Relaxed structures: P21/c MoO2(100) on R-3m PtCoO2(0001)

1 cell of MoO2(100) on 4 of PtCoO2(0001), with [010] along [10-10]; the film is strained by +0.2% and −0.1% in the plane and +0.0% along its normal. The learned potential PET-MAD placed the film on the substrate, for up to three pairs of terminations. DFT then relaxed up to 6 Å on each side of the interface, with the rest of the substrate held and the rest of the film rigid, and the same atoms of each slab alone.

The interface (8 Co, 12 Mo, 40 O and 8 Pt atoms), relaxed in r2SCAN+rVV10:
68
Lattice="0 4.8763 0 -5.6307 0 0 0 0 38.4" pbc="T T F"
O -4.221 0.813 6.747
O -1.405 0.813 6.747
O -5.628 3.251 6.747
O -2.813 3.251 6.747
Co -5.629 1.625 7.616
Co -2.814 1.625 7.616
Co -4.221 4.063 7.616
Co -1.406 4.063 7.616
O -4.221 2.436 8.613
O -1.406 2.436 8.613
O -5.629 4.874 8.613
O -2.814 4.874 8.613
Pt -4.223 2.437 10.584
Pt -1.408 2.437 10.584
Pt -2.816 4.875 10.584
Pt 0 4.875 10.584
O -4.227 2.438 12.583
O -1.412 2.441 12.582
O -2.82 4.87 12.585
O -0.003 4.874 12.583
Co -1.411 0.821 13.55
Co -4.228 0.82 13.554
Co -2.82 3.239 13.557
Co -0.005 3.243 13.554
O -2.817 1.616 14.499
O -0.003 1.633 14.499
O -4.23 4.057 14.528
O -1.416 4.07 14.526
Pt -4.258 4.009 16.525
Pt -1.442 4.117 16.524
Pt -5.578 1.498 16.764
Pt -2.761 1.757 16.764
O -4.25 3.977 18.519
O -1.433 4.153 18.518
Mo -5.533 0.409 19.148
Mo -2.719 2.846 19.15
O -4.003 1.528 19.803
O -1.187 1.728 19.803
O -3.127 3.925 20.858
O -0.311 4.209 20.858
Mo -4.397 0.442 21.402
Mo -1.581 2.815 21.4
O -2.696 1.376 22.189
O -5.513 1.883 22.187
O -1.544 3.808 23.228
O -4.359 4.325 23.228
Mo -2.668 0.369 23.981
Mo -5.488 2.889 23.98
O -1.1 1.469 24.543
O -3.926 1.784 24.54
O -0.289 3.903 25.623
O -3.112 4.22 25.62
Mo -1.546 0.447 26.183
Mo -4.36 2.805 26.181
O -5.483 1.36 26.97
O -2.668 1.89 26.973
O -4.299 3.814 28.011
O -1.484 4.313 28.009
Mo -5.442 0.328 28.761
Mo -2.627 2.918 28.762
O -3.872 1.475 29.317
O -1.057 1.773 29.313
O -3.005 3.929 30.473
O -0.191 4.196 30.467
Mo -4.286 0.564 30.932
Mo -1.472 2.68 30.93
O -2.708 1.51 31.672
O -5.522 1.74 31.67

The strained slab of P21/c MoO2(100) alone (12 Mo and 24 O atoms), relaxed in r2SCAN+rVV10:
36
Lattice="0 4.8763 0 -5.6307 0 0 0 0 26.88" pbc="T T F"
O -4.364 3.94 6.869
O -1.548 4.208 6.869
Mo -5.546 0.264 7.618
Mo -2.731 3.008 7.617
O -4.018 1.494 8.061
O -1.202 1.779 8.06
O -3.173 3.919 9.224
O -0.357 4.229 9.225
Mo -4.416 0.489 9.77
Mo -1.601 2.782 9.769
O -2.741 1.372 10.516
O -5.559 1.899 10.515
O -1.574 3.8 11.569
O -4.39 4.348 11.569
Mo -2.692 0.375 12.338
Mo -5.512 2.896 12.338
O -1.124 1.476 12.901
O -3.95 1.791 12.898
O -0.313 3.91 13.981
O -3.136 4.227 13.977
Mo -1.57 0.453 14.541
Mo -4.384 2.811 14.538
O -5.507 1.366 15.328
O -2.692 1.897 15.33
O -4.323 3.82 16.369
O -1.508 4.32 16.367
Mo -5.466 0.335 17.119
Mo -2.651 2.925 17.12
O -3.896 1.481 17.675
O -1.081 1.78 17.67
O -3.029 3.936 18.831
O -0.215 4.203 18.825
Mo -4.31 0.57 19.29
Mo -1.496 2.687 19.288
O -2.732 1.516 20.03
O -5.546 1.747 20.028
